Relaxed structures from a DFT study of these cases:
- an O vacancy near the interface of amorphous Al2O3 on amorphous In3GaZn2O8
- an O vacancy with added H near the interface of amorphous Al2O3 on amorphous In3GaZn2O8

They can include metastable forms and reference structures, such as a clean host or a free molecule. Learned potentials proposed many of the starting structures, and made any amorphous part.

A periodic cell (Al52Ga10HIn30O157Zn20, charge +1), relaxed in r2SCAN:
270
Lattice="11 0 0 0 11 0 0 0 26.1985" pbc="T T T"
O 0.314 10.065 0.214
O 7.53 9.475 0.254
In 8.229 3.519 0.406
In 2.549 3.77 0.639
O 5.536 7.162 0.615
Zn 6.91 0.235 0.813
Zn 3.57 0.359 0.768
O 9.21 5.191 1.011
Ga 5.727 5.279 1.049
In 3.466 7.468 1.106
In 9.384 9.107 1.089
O 5.97 3.198 1.162
O 1.313 7.735 1.161
O 3.85 5.231 1.424
In 0.08 6.036 1.414
Zn 0.044 2.455 1.624
O 9.179 2.254 1.728
O 3.265 9.692 1.739
O 3.29 2.058 1.909
Zn 1.33 9.712 1.956
O 1.028 4.021 2.266
O 9.446 7.499 2.429
O 5.85 0.124 2.451
O 0.862 0.817 2.554
O 8.854 10.523 2.589
Zn 8.452 5.739 2.718
In 5.328 2.135 2.813
O 6.516 5.647 2.768
O 3.952 7.288 3.167
Zn 4.143 5.213 3.421
Ga 10.332 0.123 3.495
Ga 2.339 1.557 3.462
Zn 8.874 2.754 3.549
O 0.583 6.549 3.638
O 0.247 9.466 3.638
In 4.305 9.492 3.555
O 7.163 1.99 3.959
O 9.444 4.533 4.025
Ga 10.2 7.763 4.141
O 4.709 3.545 4.23
O 6.164 8.949 4.223
In 7.278 10.722 4.165
O 3.564 0.409 4.278
In 0.656 4.478 4.32
Zn 2.333 7.157 4.296
O 10.042 1.513 4.618
In 6.429 6.916 4.581
O 2.676 5.325 4.838
O 1.772 2.609 4.866
O 8.55 7.163 5.047
O 2.989 8.75 5.227
Zn 1.212 9.512 5.359
O 8.826 10.185 5.623
In 6.338 2.9 5.655
O 6.857 5.02 5.694
O 10.858 8.148 5.924
O 6.355 0.515 6.012
Zn 4.32 0.528 6.054
In 3.179 3.878 6.145
In 8.971 5.038 6.07
O 0.115 4.876 6.319
O 5.248 7.012 6.34
In 9.157 1.073 6.489
Zn 1.184 1.614 6.49
O 4.542 2.392 6.641
O 8.161 2.995 6.778
O 1.26 10.689 6.84
In 8.869 8.446 6.884
Zn 0.416 6.608 7.053
In 3.928 8.312 7.137
Zn 5.9 5.509 7.339
O 10.644 1.946 7.542
O 4.311 10.349 7.649
O 2.14 2.865 7.705
O 9.386 6.478 7.676
O 1.839 7.808 7.848
In 6.442 10.82 8.036
O 4.217 4.748 8.1
O 7.228 8.82 8.148
Ga 0.957 9.511 8.183
O 8.361 0.626 8.421
In 3.998 2.617 8.722
O 10.202 9.23 8.786
O 5.96 1.802 8.941
In 7.832 2.82 8.895
O 6.881 4.852 8.947
In 0.412 3.02 9.088
Zn 8.687 5.635 9.261
O 4.408 8.101 9.332
O 9.519 3.904 9.751
Zn 2.393 7.578 9.768
O 1.836 9.699 9.815
In 3.954 10.188 9.875
O 3.245 1.166 10.062
In 4.918 5.2 10.054
In 6.62 8.28 10.095
In 9.28 0.121 10.19
O 6.048 10.355 10.239
O 1.973 3.739 10.307
Ga 10.16 8.118 10.306
O 10.868 1.38 10.411
O 0.565 6.983 10.471
O 8.549 7.211 10.468
Zn 1.472 0.418 10.693
O 4.66 3.295 10.83
Zn 6.003 1.64 10.934
O 8 1.74 10.928
O 3.222 6.283 11.033
O 6.08 6.456 11.23
Ga 3.021 2.665 11.543
In 1.356 5.376 11.529
O 9.883 9.545 11.533
In 9.357 2.917 11.97
O 3.668 9.528 12.021
Zn 7.954 6.298 12.164
In 4.502 7.504 12.215
O 0.166 3.769 12.283
O 2.075 1.25 12.357
O 6.25 8.689 12.493
O 5.239 1.294 12.69
O 8.249 4.538 12.827
Zn 5.416 10.41 12.766
O 2.777 3.945 13.005
O 9.989 1.262 13.317
Ga 9.89 8.966 13.31
O 8.632 7.604 13.482
Ga 0.791 1.2 13.635
Al 1.117 3.934 13.726
O 0.55 8.257 13.728
In 2.414 9.288 13.656
O 0.92 5.617 13.873
O 3.505 7.418 13.974
Ga 5.869 2.087 14.192
O 5.762 3.956 14.238
Zn 3.983 4.63 14.286
Al 7.631 4.162 14.441
O 7.684 2.338 14.453
In 7.042 8.506 14.46
O 1.276 10.752 14.595
O 6.254 10.401 14.657
O 0.986 2.626 14.795
Al 0.645 6.929 14.924
O 9.35 9.874 14.865
In 9.146 1.073 15.27
H 9.213 4 15.493
O 7.372 5.673 15.457
O 3.086 9.295 15.699
Al 3.634 7.565 15.841
O 5.235 1.575 15.909
O 4.07 5.731 15.916
O 10.19 7.186 15.908
O 5.663 7.646 15.905
O 1.907 6.801 16.128
Al 6.097 0.046 16.272
O 2.983 3.499 16.298
Al 9.816 8.931 16.311
Al 1.86 10.437 16.291
Al 5.779 5.801 16.405
Al 8.672 6.427 16.456
Al 1.228 2.566 16.592
Al 2.336 5.139 16.699
O 8.157 8.219 16.719
O 7.793 0.31 16.788
O 10.403 1.969 16.772
O 2.105 1.064 16.863
O 0.303 9.674 16.95
Al 4.503 2.84 16.965
O 0.618 4.29 16.979
O 5.718 4.148 17.242
Al 9.759 3.602 17.254
O 5.475 9.809 17.373
Al 6.495 8.261 17.495
O 8.867 5.174 17.681
O 8.021 2.834 17.791
O 3.853 7.697 17.848
O 6.625 6.407 17.947
Al 7.237 4.359 18.162
O 2.588 10.191 18.207
Al 7.888 1.183 18.336
O 2.51 5.281 18.441
Al 4.082 9.352 18.359
O 4.191 1.995 18.456
Al 2.527 1.084 18.711
O 1.42 2.557 18.711
Al 0.827 9.597 18.69
Al 2.691 6.932 18.956
O 10.193 3.489 19.121
Al 1.056 4.353 19.072
O 6.438 0.583 19.164
O 1.313 7.976 19.161
O 6.784 8.541 19.241
O 10.134 9.088 19.275
O 9.298 0.854 19.351
O 0.019 5.759 19.436
O 0.79 0.21 19.514
Al 10.849 1.838 19.457
Al 7.172 6.809 19.712
O 7.439 4.725 19.889
Al 9.403 5.03 19.889
Al 10.634 7.433 19.914
Al 5.044 1.534 19.98
O 8.886 6.811 20.004
O 4.496 9.347 20.143
Al 6.338 9.99 20.307
Al 9.434 10.339 20.268
O 3.312 0.869 20.404
O 3.4 6.773 20.554
O 1.802 4.296 20.876
O 5.888 6.395 20.872
O 5.87 2.828 20.973
O 7.931 10.205 21.079
O 0.41 1.909 21.21
Al 6.086 4.634 21.329
Al 4.785 7.762 21.319
Al 0.92 0.202 21.436
O 5.526 0.36 21.389
O 2.026 9.819 21.528
Al 3.747 10.469 21.493
O 9.784 4.65 21.596
Al 2.894 5.484 21.637
O 0.095 7.442 21.626
O 10.38 10.415 21.725
O 6.13 8.785 21.973
Al 1.318 3.089 22.07
O 4.318 4.574 22.206
Al 6.469 1.674 22.313
Al 1.648 8.157 22.391
Al 0.053 5.758 22.505
O 3.574 8.288 22.585
O 8.13 2.288 22.686
Al 7.511 9.577 22.675
O 7.136 4.853 22.829
O 1.834 6.299 22.787
O 2.712 2.417 22.999
Al 8.776 4.094 22.953
O 0.576 4.039 23.311
O 3.929 10.914 23.301
O 0.965 0.429 23.412
Al 10.415 10.017 23.427
Al 4.096 3.396 23.513
O 8.942 8.91 23.482
O 6.976 0.087 23.568
O 5.54 2.381 23.692
O 9.77 5.885 23.76
Al 2.595 0.862 23.873
O 0.701 8.813 23.863
O 4.958 6.443 24.061
Al 6.503 5.762 24.233
Al 4.093 7.909 24.214
Al 8.512 1.523 24.268
Al 9.203 7.38 24.422
Al 5.361 10.806 24.357
O 9.793 0.33 24.573
O 9.294 3.36 24.594
O 7.504 7.117 24.841
O 5.336 9.099 24.822
Al 0.025 3.854 24.954
O 3.967 3.392 25.298
O 2.768 8.042 25.35
Al 0.481 0.611 25.376
O 2.298 0.618 25.552
Al 5.648 2.591 25.598
O 6.545 4.604 25.576
Al 0.974 8.406 25.626
O 7.422 1.787 25.661
O 5.148 0.766 25.842
O 10.221 7.758 25.81
Al 6.505 8.215 25.827
O 0.411 2.339 25.861
O 0.98 4.959 25.952

A periodic cell (Al52Ga10HIn30O157Zn20, charge +3), relaxed in r2SCAN:
270
Lattice="11 0 0 0 11 0 0 0 26.1985" pbc="T T T"
O 0.363 10.125 0.208
In 8.283 3.512 0.31
O 7.531 9.458 0.263
In 2.548 3.767 0.609
O 5.571 7.122 0.615
Zn 6.867 0.195 0.833
Zn 3.56 0.375 0.771
Ga 5.735 5.237 1.048
O 9.253 5.172 1.018
In 3.5 7.466 1.101
In 9.397 9.163 1.106
O 5.972 3.186 1.158
O 1.353 7.775 1.186
O 3.856 5.22 1.423
In 0.1 6.089 1.417
Zn 0.053 2.489 1.576
O 9.184 2.3 1.731
O 3.278 9.707 1.732
O 3.297 2.073 1.92
Zn 1.341 9.742 1.955
O 1.038 4.015 2.28
O 9.403 7.525 2.434
O 5.83 0.114 2.484
O 0.85 0.851 2.545
O 8.837 10.585 2.579
Zn 8.449 5.743 2.689
In 5.322 2.145 2.807
O 6.519 5.621 2.777
O 3.96 7.294 3.176
Zn 4.108 5.205 3.401
Ga 10.335 0.156 3.478
Ga 2.327 1.576 3.455
Zn 8.858 2.762 3.546
O 0.549 6.562 3.627
O 0.222 9.488 3.629
In 4.284 9.504 3.558
O 7.156 1.998 3.952
O 9.416 4.534 4.026
Ga 10.161 7.771 4.133
O 4.698 3.551 4.244
In 7.256 10.717 4.16
O 3.519 0.404 4.283
In 0.63 4.485 4.306
Zn 2.307 7.165 4.261
O 6.121 8.953 4.292
In 6.392 6.903 4.548
O 10.034 1.523 4.63
O 2.64 5.328 4.803
O 1.762 2.608 4.884
O 8.508 7.146 5.046
O 2.924 8.755 5.226
Zn 1.16 9.529 5.365
O 8.789 10.172 5.615
In 6.321 2.88 5.653
O 6.824 5.013 5.734
O 10.812 8.151 5.913
Zn 4.297 0.515 6.037
O 6.335 0.533 6
In 3.178 3.891 6.104
In 8.947 5.037 6.064
O 0.095 4.888 6.305
O 5.126 6.928 6.277
In 9.155 1.043 6.479
Zn 1.156 1.653 6.497
O 4.502 2.384 6.632
O 8.157 2.974 6.758
O 1.078 10.727 6.841
In 8.83 8.422 6.873
Zn 0.381 6.613 7.049
In 3.859 8.285 7.119
Zn 5.824 5.507 7.327
O 10.615 2.079 7.487
O 4.271 10.326 7.607
O 2.088 2.908 7.699
O 9.353 6.457 7.672
O 1.759 7.814 7.86
In 6.411 10.783 8.008
O 4.155 4.748 8.072
O 7.138 8.766 8.061
Ga 0.885 9.511 8.196
O 8.352 0.596 8.385
In 3.969 2.577 8.692
O 10.139 9.199 8.806
O 5.928 1.748 8.903
In 7.767 2.786 8.857
O 6.794 4.849 8.893
In 0.349 3.089 9.12
Zn 8.609 5.633 9.248
O 4.315 8.067 9.258
O 9.407 3.886 9.709
Zn 2.285 7.535 9.796
O 1.767 9.704 9.817
In 3.897 10.153 9.847
O 3.197 1.131 9.985
In 6.55 8.236 10.014
In 4.813 5.212 10.07
In 9.248 0.078 10.176
O 6.009 10.29 10.194
Ga 10.153 8.08 10.342
O 10.811 1.389 10.36
O 1.837 3.771 10.362
O 8.501 7.219 10.427
O 0.54 6.942 10.599
Zn 1.438 0.459 10.659
O 4.612 3.258 10.711
Zn 5.941 1.631 10.906
O 7.935 1.678 10.884
O 3.19 6.316 11.039
O 6.009 6.495 11.173
Ga 2.974 2.742 11.542
O 9.844 9.537 11.534
In 1.406 5.338 11.816
In 9.224 2.942 11.867
O 3.672 9.547 11.987
Zn 7.895 6.388 12.138
O 2.056 1.297 12.305
In 4.456 7.496 12.273
O 10.842 4.007 12.396
O 6.221 8.651 12.549
O 7.964 4.547 12.625
O 5.255 1.272 12.674
Zn 5.436 10.394 12.719
O 2.862 4.088 12.815
O 9.983 1.411 13.322
Ga 9.893 8.982 13.312
O 8.642 7.604 13.497
Ga 0.811 1.413 13.612
In 2.419 9.451 13.643
O 0.581 8.37 13.743
O 0.908 5.661 13.999
O 3.397 7.526 13.989
Al 10.998 4.197 14.124
Ga 5.836 2.037 14.21
O 5.558 3.895 14.208
Al 7.317 4.231 14.212
Zn 3.717 4.467 14.397
O 7.647 2.48 14.498
In 7.058 8.564 14.478
O 6.303 10.485 14.644
O 1.288 10.934 14.584
O 0.975 2.869 14.718
O 9.335 9.92 14.847
H 9.596 4.362 14.952
Al 0.718 7.07 14.952
In 9.096 1.108 15.224
O 7.325 5.647 15.342
O 3.063 9.383 15.704
Al 3.619 7.631 15.837
O 5.216 1.567 15.93
O 4.028 5.771 15.898
O 10.212 7.263 15.878
O 5.645 7.66 15.881
O 1.906 6.889 16.214
Al 6.114 0.063 16.286
O 2.991 3.538 16.274
Al 8.686 6.433 16.276
Al 9.799 8.985 16.306
Al 1.831 10.526 16.278
Al 5.745 5.81 16.358
Al 1.218 2.64 16.493
O 8.127 8.218 16.638
O 10.372 2.092 16.654
Al 2.34 5.201 16.708
O 7.812 0.343 16.792
O 2.052 1.148 16.884
O 0.286 9.741 16.947
Al 4.509 2.862 16.963
O 0.63 4.312 17.041
O 5.731 4.158 17.197
Al 9.803 3.589 17.44
O 8.875 5.133 17.446
O 5.492 9.819 17.363
Al 6.48 8.247 17.476
O 8.049 2.849 17.83
O 3.881 7.748 17.847
O 6.647 6.389 17.905
Al 7.264 4.404 18.098
O 2.587 10.252 18.206
Al 7.903 1.195 18.355
Al 4.085 9.407 18.352
O 4.184 2.03 18.455
O 2.539 5.308 18.452
Al 2.518 1.129 18.728
Al 0.835 9.624 18.687
O 1.404 2.577 18.815
Al 2.721 6.97 18.943
Al 1.122 4.37 19.121
O 6.446 0.582 19.165
O 10.167 3.498 19.229
O 1.325 7.994 19.152
O 6.808 8.533 19.217
O 10.148 9.093 19.277
O 9.32 0.871 19.369
O 0.029 5.739 19.497
O 0.79 0.216 19.57
Al 10.87 1.852 19.564
Al 7.202 6.804 19.681
O 7.496 4.752 19.845
Al 10.665 7.442 19.911
Al 5.049 1.537 19.957
Al 9.419 5.037 20.033
O 8.917 6.815 20.019
O 4.521 9.368 20.137
Al 6.366 9.981 20.301
Al 9.467 10.346 20.28
O 3.342 0.876 20.404
O 3.431 6.791 20.538
O 5.915 6.394 20.845
O 5.893 2.844 20.934
O 1.841 4.306 20.894
O 7.957 10.196 21.082
O 0.413 1.913 21.296
Al 6.09 4.648 21.307
Al 4.812 7.769 21.298
O 5.551 0.364 21.404
Al 0.934 0.199 21.486
Al 3.774 10.479 21.503
Al 2.944 5.498 21.622
O 0.148 7.428 21.632
O 2.057 9.83 21.555
O 9.763 4.673 21.733
O 10.399 10.397 21.753
O 6.162 8.771 21.952
Al 1.379 3.093 22.096
O 4.351 4.571 22.191
Al 6.431 1.702 22.266
Al 1.702 8.178 22.411
Al 0.131 5.758 22.579
O 3.623 8.293 22.585
O 8.121 2.161 22.694
Al 7.556 9.511 22.662
O 7.149 4.795 22.808
O 1.907 6.331 22.777
Al 8.707 3.89 22.922
O 2.771 2.395 22.98
O 0.691 4.076 23.325
O 3.95 10.9 23.325
O 0.989 0.421 23.451
Al 4.125 3.401 23.513
O 8.986 8.865 23.484
Al 10.45 9.989 23.453
O 7.023 10.993 23.631
O 5.566 2.368 23.684
Al 2.626 0.872 23.894
O 0.739 8.801 23.88
O 10.097 5.964 23.983
O 5.008 6.415 24.049
Al 8.349 1.232 24.24
Al 6.55 5.726 24.225
Al 4.125 7.871 24.211
Al 5.37 10.751 24.38
Al 9.283 7.383 24.489
O 9.79 0.285 24.581
O 9.28 3.496 24.568
O 7.57 7.068 24.843
O 5.368 9.05 24.826
Al 10.978 4.059 24.921
O 3.995 3.395 25.291
Al 0.475 0.694 25.361
O 2.803 8.035 25.351
O 2.3 0.749 25.578
Al 5.66 2.579 25.602
O 6.565 4.567 25.566
Al 1.013 8.443 25.65
O 7.43 1.749 25.666
O 5.156 0.743 25.845
O 0.351 2.439 25.822
Al 6.546 8.168 25.824
O 10.245 7.831 25.892
O 1.031 5.024 25.989

A periodic cell (Al52Ga10HIn30O157Zn20, net moment 1 μB), relaxed in r2SCAN:
270
Lattice="11 0 0 0 11 0 0 0 26.1985" pbc="T T T"
O 7.556 9.483 0.233
O 0.355 10.071 0.199
In 8.226 3.531 0.427
In 2.561 3.739 0.649
O 5.534 7.16 0.592
Zn 3.629 0.335 0.788
Zn 6.99 0.252 0.837
O 9.236 5.195 0.99
Ga 5.727 5.273 1.043
O 5.987 3.192 1.145
In 3.466 7.456 1.105
In 9.406 9.111 1.09
O 1.318 7.732 1.155
O 3.854 5.218 1.41
In 0.103 6.021 1.44
Zn 0.044 2.424 1.638
O 9.176 2.244 1.716
O 3.275 9.668 1.732
O 3.29 2.038 1.906
Zn 1.341 9.724 1.964
O 1.035 3.984 2.27
O 5.849 0.123 2.409
O 9.437 7.494 2.408
O 0.855 0.79 2.561
O 8.841 10.541 2.551
O 6.53 5.633 2.734
Zn 8.46 5.735 2.706
In 5.328 2.125 2.793
O 3.932 7.254 3.165
Zn 4.111 5.188 3.42
Ga 10.311 0.099 3.512
Ga 2.334 1.543 3.468
Zn 8.86 2.732 3.546
O 0.555 6.511 3.618
O 0.222 9.44 3.618
In 4.272 9.452 3.575
O 7.153 1.97 3.942
O 9.429 4.514 4.007
Ga 10.177 7.734 4.125
In 7.248 10.705 4.146
O 4.697 3.526 4.199
O 6.151 8.922 4.182
O 3.551 0.377 4.259
In 0.63 4.432 4.325
Zn 2.301 7.12 4.291
O 10.038 1.509 4.613
In 6.399 6.885 4.561
O 2.635 5.288 4.816
O 1.758 2.578 4.879
O 8.524 7.128 5.01
O 2.932 8.72 5.209
Zn 1.162 9.489 5.358
In 6.299 2.881 5.631
O 8.831 10.165 5.559
O 6.828 4.995 5.677
O 10.829 8.102 5.902
Zn 4.289 0.508 6.04
O 6.326 0.495 5.987
In 8.934 5.006 6.058
In 3.129 3.895 6.188
O 0.08 4.831 6.322
O 5.147 6.945 6.265
In 9.127 1.042 6.473
Zn 1.162 1.578 6.503
O 4.498 2.376 6.615
O 8.128 2.961 6.749
In 8.845 8.416 6.841
O 1.204 10.647 6.845
Zn 0.36 6.563 7.072
In 3.85 8.25 7.116
Zn 5.842 5.49 7.312
O 10.613 1.881 7.556
O 4.27 10.309 7.613
O 2.09 2.848 7.717
O 9.334 6.443 7.661
O 1.748 7.761 7.872
O 7.135 8.77 7.994
In 6.393 10.781 8.012
O 4.147 4.722 8.065
Ga 0.878 9.469 8.19
O 8.312 0.576 8.395
In 3.96 2.559 8.694
In 7.752 2.78 8.846
O 10.127 9.172 8.803
O 5.906 1.718 8.943
O 6.8 4.84 8.926
In 0.343 3.031 9.064
O 4.327 8.02 9.23
Zn 8.618 5.609 9.256
O 9.422 3.861 9.704
Zn 2.249 7.508 9.809
O 1.743 9.682 9.819
In 3.862 10.13 9.804
In 6.519 8.133 9.885
O 3.18 1.12 10.018
In 4.8 5.232 10.031
In 9.226 0.067 10.176
Ga 10.129 8.057 10.346
O 5.987 10.172 10.253
O 1.781 3.722 10.38
O 8.48 7.192 10.445
O 10.767 1.404 10.455
O 0.509 6.916 10.632
Zn 1.399 0.439 10.661
O 4.586 3.285 10.723
O 7.917 1.693 10.906
Zn 5.947 1.827 10.962
O 3.176 6.303 11.049
O 5.989 6.495 11.202
Ga 2.943 2.702 11.527
O 9.832 9.506 11.555
In 9.269 2.938 11.828
In 1.415 5.302 11.81
O 3.651 9.505 11.939
Zn 7.851 6.379 12.17
O 2.057 1.238 12.331
In 4.436 7.482 12.289
Zn 5.523 10.367 12.343
O 10.793 4.081 12.458
O 7.93 4.512 12.644
O 5.299 1.201 12.671
O 6.177 8.628 12.682
O 2.823 4.024 12.82
Ga 9.905 8.928 13.319
O 9.992 1.413 13.35
Ga 0.814 1.412 13.624
O 8.627 7.574 13.571
In 2.461 9.51 13.636
O 0.618 8.389 13.753
O 3.369 7.565 14.009
O 0.997 5.651 14.062
O 5.527 3.708 14.238
Al 7.242 4.15 14.201
Al 0.026 4.23 14.17
Ga 5.91 1.812 14.27
Zn 3.723 4.345 14.382
In 7.074 8.686 14.516
O 7.675 2.446 14.57
O 1.307 10.947 14.623
O 0.966 2.866 14.742
O 6.468 10.665 14.731
O 9.364 9.894 14.862
H 9.654 4.49 15.041
Al 0.797 7.093 14.953
In 9.122 1.072 15.243
O 7.29 5.581 15.33
O 3.102 9.408 15.733
Al 3.643 7.644 15.832
O 4.039 5.761 15.861
O 10.268 7.257 15.864
O 5.657 7.666 15.891
O 5.254 1.541 16.043
Al 8.733 6.384 16.135
O 3.006 3.528 16.295
O 1.941 6.918 16.259
Al 9.829 8.957 16.316
Al 1.855 10.533 16.297
Al 6.208 0.089 16.412
Al 5.743 5.812 16.353
Al 1.23 2.644 16.506
O 8.152 8.172 16.618
O 10.387 2.101 16.681
Al 2.374 5.21 16.695
O 7.92 0.318 16.893
O 2.057 1.154 16.921
Al 4.527 2.865 16.99
O 0.656 4.323 17.045
O 0.311 9.736 16.965
O 5.726 4.172 17.219
Al 9.811 3.615 17.418
O 8.88 5.164 17.417
O 5.535 9.797 17.384
Al 6.514 8.216 17.479
O 8.057 2.883 17.837
O 6.627 6.383 17.924
O 3.903 7.743 17.864
Al 7.271 4.446 18.084
O 2.613 10.265 18.233
Al 4.105 9.403 18.343
Al 7.942 1.244 18.4
O 4.184 2.07 18.505
O 2.565 5.313 18.451
Al 0.859 9.643 18.703
Al 2.533 1.151 18.756
O 1.427 2.604 18.844
Al 2.729 6.975 18.947
O 6.45 0.616 19.137
Al 1.127 4.398 19.104
O 10.188 3.522 19.2
O 1.345 8.014 19.166
O 6.832 8.532 19.221
O 10.167 9.118 19.287
O 9.341 0.919 19.424
O 0.037 5.774 19.436
O 0.804 0.241 19.575
Al 10.891 1.887 19.577
Al 7.213 6.803 19.69
O 7.513 4.775 19.839
Al 10.675 7.458 19.913
Al 5.069 1.565 19.993
Al 9.44 5.06 19.985
O 8.928 6.831 20.019
O 4.534 9.377 20.131
Al 6.372 9.993 20.284
Al 9.486 10.372 20.288
O 3.341 0.898 20.437
O 3.426 6.803 20.557
O 1.822 4.349 20.919
O 5.919 6.4 20.852
O 5.933 2.85 20.97
O 7.964 10.222 21.059
O 0.43 1.933 21.307
Al 6.118 4.65 21.327
Al 4.822 7.779 21.306
O 5.572 0.38 21.377
Al 0.956 0.22 21.5
O 2.06 9.834 21.539
Al 3.785 10.484 21.499
O 0.145 7.442 21.628
O 9.839 4.657 21.65
Al 2.937 5.526 21.659
O 10.409 10.43 21.76
O 6.172 8.793 21.946
Al 1.363 3.128 22.113
O 4.354 4.584 22.194
Al 6.513 1.682 22.322
Al 1.687 8.183 22.399
Al 0.107 5.782 22.553
O 3.621 8.318 22.579
O 8.171 2.309 22.699
Al 7.538 9.594 22.658
O 7.172 4.877 22.822
O 1.887 6.337 22.822
O 2.756 2.438 23.011
Al 8.807 4.119 22.991
O 3.975 10.934 23.298
O 1.027 0.436 23.439
O 0.634 4.081 23.357
Al 4.138 3.42 23.519
O 8.955 8.915 23.477
Al 10.427 10.01 23.455
O 7.001 0.094 23.551
O 5.579 2.405 23.683
O 9.79 5.905 23.775
Al 2.656 0.887 23.897
O 0.725 8.82 23.863
O 4.972 6.442 24.026
Al 6.518 5.772 24.232
Al 4.115 7.911 24.213
Al 8.57 1.556 24.282
Al 9.209 7.393 24.433
Al 5.4 10.804 24.361
O 9.833 0.344 24.575
O 9.334 3.371 24.608
O 7.513 7.124 24.841
O 5.361 9.097 24.811
Al 0.058 3.864 24.99
O 3.994 3.396 25.296
O 2.786 8.043 25.34
Al 0.536 0.614 25.379
O 2.352 0.636 25.571
Al 5.672 2.585 25.592
O 6.56 4.609 25.563
Al 0.994 8.411 25.63
O 7.455 1.793 25.652
O 5.177 0.772 25.827
O 10.233 7.786 25.799
Al 6.52 8.224 25.837
O 0.449 2.34 25.869
O 1.012 4.97 25.974
